Relaxed surfaces of Ir2Sn3PbGe2 (P21/c)

Miller indices refer to the conventional cell with roughly a = 17.9 Å, b = 6.0 Å, c = 6.6 Å, beta = 104.3°. A slab's termination, or an adsorbate's site, needn't be the most stable one. Unless it was free, the lattice is the bulk crystal's, which may come from another functional.

A (100) slab with C added as an adsorbate (1 C, 8 Ge, 8 Ir, 4 Pb and 12 Sn atoms), relaxed in RPBE with the first 16 atoms held:
33
Lattice="6.1747 0 0 0 6.6926 0 0 0 29.4287" pbc="T T F"
Pb 4.222 1.596 5.84
Pb 5.04 4.943 5.84
Sn 1.116 0.633 6.587
Sn 1.971 3.979 6.587
Ir 6.071 2.785 7.851
Ir 3.191 6.131 7.851
Ge 5.015 0.769 8.9
Ge 4.248 4.115 8.9
Ge 1.996 2.647 9.35
Ge 1.091 5.994 9.35
Ir 2.977 0.579 10.506
Ir 0.111 3.926 10.506
Sn 4.247 2.661 11.874
Sn 5.015 6.007 11.874
Sn 1.053 1.716 12.088
Sn 2.034 5.062 12.088
Sn 5.139 2.705 14.841
Sn 4.153 6.038 14.848
Sn 1.957 1.749 15.047
Sn 1.167 5.102 15.063
Ir 6.072 0.5 16.433
Ir 3.202 3.817 16.459
Ge 4.245 1.792 17.611
Ge 5.134 5.127 17.574
Ge 1.155 3.589 18.046
Ge 1.839 0.382 18.06
Ir 3.015 5.05 18.996
Ir 0.058 1.656 19.198
Sn 4.125 0.517 20.415
C 2.882 3.81 20.397
Sn 5.145 3.738 20.575
Pb 1.057 5.994 21.083
Pb 1.71 2.356 21.765

A (100) slab (8 Ge, 8 Ir, 4 Pb and 12 Sn atoms), relaxed in RPBE with the first 16 atoms held:
32
Lattice="6.1747 0 0 0 6.6926 0 0 0 29.4287" pbc="T T F"
Pb 4.222 1.596 5.84
Pb 5.04 4.943 5.84
Sn 1.116 0.633 6.587
Sn 1.971 3.979 6.587
Ir 6.071 2.785 7.851
Ir 3.191 6.131 7.851
Ge 5.015 0.769 8.9
Ge 4.248 4.115 8.9
Ge 1.996 2.647 9.35
Ge 1.091 5.994 9.35
Ir 2.977 0.579 10.506
Ir 0.111 3.926 10.506
Sn 4.247 2.661 11.874
Sn 5.015 6.007 11.874
Sn 1.053 1.716 12.088
Sn 2.034 5.062 12.088
Sn 5.107 2.71 14.846
Sn 4.152 6.056 14.846
Sn 1.917 1.792 15.065
Sn 1.166 5.138 15.064
Ir 6.061 0.515 16.434
Ir 3.197 3.863 16.434
Ge 4.175 1.798 17.591
Ge 5.082 5.143 17.593
Ge 1.926 0.335 18.043
Ge 1.158 3.681 18.043
Ir 0.101 1.664 19.086
Ir 2.982 5.011 19.088
Sn 4.203 0.462 20.347
Sn 5.054 3.807 20.351
Pb 1.956 2.849 21.094
Pb 1.127 6.195 21.094

A (100) slab (8 Ge, 8 Ir, 4 Pb and 12 Sn atoms), relaxed in RPBE with the first 16 atoms held:
32
Lattice="6.1747 0 0 0 6.6926 0 0 0 29.4287" pbc="T T F"
Pb 4.222 1.596 5.84
Pb 5.04 4.943 5.84
Sn 1.116 0.633 6.587
Sn 1.971 3.979 6.587
Ir 6.071 2.785 7.851
Ir 3.191 6.131 7.851
Ge 5.015 0.769 8.9
Ge 4.248 4.115 8.9
Ge 1.996 2.647 9.35
Ge 1.091 5.994 9.35
Ir 2.977 0.579 10.506
Ir 0.111 3.926 10.506
Sn 4.247 2.661 11.874
Sn 5.015 6.007 11.874
Sn 1.053 1.716 12.088
Sn 2.034 5.062 12.088
Sn 5.088 2.729 14.842
Sn 4.134 6.075 14.836
Sn 1.888 1.788 15.068
Sn 1.157 5.134 15.064
Ir 6.046 0.502 16.458
Ir 3.17 3.849 16.459
Ge 4.135 1.701 17.53
Ge 5.086 5.045 17.524
Ge 1.901 0.339 18.055
Ge 1.143 3.686 18.059
Ir 0.072 1.693 19.141
Ir 2.977 5.041 19.137
Sn 4.099 2.843 20.239
Sn 5.132 6.18 20.232
Pb 1.893 0.286 21.184
Pb 1.159 3.633 21.188
